Relaxed crystal structures

LiPt2Al (Fm-3m), relaxed in r2SCAN+rVV10:
{"group": "Fm-3m", "cell": {"a": 5.946}, "sites": [["Li", "4b", 0.5, 0.5, 0.5], ["Al", "4a", 0, 0, 0], ["Pt", "8c", 0.25, 0.25, 0.25]]}

LiPt2Al (I4/mmm), relaxed in r2SCAN+rVV10:
{"group": "I4/mmm", "cell": {"a": 4.064, "c": 6.397}, "sites": [["Li", "2a", 0, 0, 0], ["Pt", "4d", 0, 0.5, 0.25], ["Al", "2b", 0, 0, 0.5]]}

NaPt2Al (Cmcm), relaxed in r2SCAN+rVV10:
{"group": "Cmcm", "cell": {"a": 3.97, "b": 10.018, "c": 6.65}, "sites": [["Na", "4c", 0, 0.4327, 0.25], ["Al", "4c", 0, 0.7121, 0.25], ["Pt", "8f", 0, 0.1333, 0.0424]]}

NaPt2Al (P4/mmm), relaxed in r2SCAN+rVV10:
{"group": "P4/mmm", "cell": {"a": 2.876, "c": 7.691}, "sites": [["Na", "1a", 0, 0, 0], ["Pt", "2h", 0.5, 0.5, 0.2965], ["Al", "1b", 0, 0, 0.5]]}

LiPd2Al (I4/mmm), relaxed in r2SCAN+rVV10:
{"group": "I4/mmm", "cell": {"a": 4.115, "c": 6.258}, "sites": [["Li", "2a", 0, 0, 0], ["Pd", "4d", 0, 0.5, 0.25], ["Al", "2b", 0, 0, 0.5]]}

Pt2CuAl (I4/mmm), relaxed in r2SCAN+rVV10:
{"group": "I4/mmm", "cell": {"a": 3.988, "c": 6.853}, "sites": [["Cu", "2a", 0, 0, 0], ["Pt", "4d", 0, 0.5, 0.25], ["Al", "2b", 0, 0, 0.5]]}

Pt2NiAl (I4/mmm), relaxed in r2SCAN+rVV10:
{"group": "I4/mmm", "cell": {"a": 3.926, "c": 7.005}, "sites": [["Ni", "2a", 0, 0, 0], ["Pt", "4d", 0, 0.5, 0.25], ["Al", "2b", 0, 0, 0.5]]}

Pt2NiAl (P4/mmm), relaxed in r2SCAN+rVV10:
{"group": "P4/mmm", "cell": {"a": 3.878, "c": 3.567}, "sites": [["Pt", "2e", 0, 0.5, 0.5], ["Ni", "1a", 0, 0, 0], ["Al", "1c", 0.5, 0.5, 0]]}

LiPt2Al (P4/mmm), relaxed in r2SCAN:
{"group": "P4/mmm", "cell": {"a": 4.059, "c": 3.259}, "sites": [["Pt", "2e", 0, 0.5, 0.5], ["Li", "1a", 0, 0, 0], ["Al", "1c", 0.5, 0.5, 0]]}

Pt2CoAl (P4/mmm), relaxed in r2SCAN:
{"group": "P4/mmm", "cell": {"a": 3.924, "c": 3.586}, "sites": [["Pt", "2e", 0, 0.5, 0.5], ["Co", "1a", 0, 0, 0], ["Al", "1c", 0.5, 0.5, 0]]}

Pt2ZnAl (I4/mmm), relaxed in r2SCAN+rVV10:
{"group": "I4/mmm", "cell": {"a": 3.993, "c": 7.058}, "sites": [["Zn", "2a", 0, 0, 0], ["Pt", "4d", 0, 0.5, 0.25], ["Al", "2b", 0, 0, 0.5]]}

MgPt2Al (I4/mmm), relaxed in r2SCAN+rVV10:
{"group": "I4/mmm", "cell": {"a": 4.081, "c": 7.028}, "sites": [["Mg", "2a", 0, 0, 0], ["Pt", "4d", 0, 0.5, 0.25], ["Al", "2b", 0, 0, 0.5]]}

Pt2CuAl (P4/mmm), relaxed in r2SCAN:
{"group": "P4/mmm", "cell": {"a": 3.966, "c": 3.497}, "sites": [["Pt", "2e", 0, 0.5, 0.5], ["Cu", "1a", 0, 0, 0], ["Al", "1c", 0.5, 0.5, 0]]}

Pt2GaAl (P21), relaxed in r2SCAN+rVV10:
{"group": "P2_1", "cell": {"a": 4.88, "b": 4.892, "c": 4.874, "beta": 90.05}, "sites": [["Pt", "2a", 0.1524, 0.135, 0.9014], ["Pt", "2a", 0.3459, 0.8307, 0.4032], ["Al", "2a", 0.8447, 0.8275, 0.5928], ["Ga", "2a", 0.6589, 0.1387, 0.0957]]}

Pt2ZnAl (P4/mmm), relaxed in r2SCAN+rVV10:
{"group": "P4/mmm", "cell": {"a": 2.827, "c": 7.062}, "sites": [["Pt", "2g", 0, 0, 0.2612], ["Zn", "1c", 0.5, 0.5, 0], ["Al", "1d", 0.5, 0.5, 0.5]]}

Pt2ZnAl (P21), relaxed in r2SCAN+rVV10:
{"group": "P2_1", "cell": {"a": 4.859, "b": 4.862, "c": 4.877, "beta": 90.96}, "sites": [["Pt", "2a", 0.1453, 0.135, 0.8945], ["Pt", "2a", 0.3463, 0.8363, 0.4039], ["Al", "2a", 0.8418, 0.8283, 0.597], ["Zn", "2a", 0.6522, 0.1396, 0.0922]]}

Pt2ZnAl (P4/mmm), relaxed in r2SCAN+rVV10:
{"group": "P4/mmm", "cell": {"a": 3.991, "c": 3.537}, "sites": [["Pt", "2e", 0, 0.5, 0.5], ["Zn", "1a", 0, 0, 0], ["Al", "1c", 0.5, 0.5, 0]]}
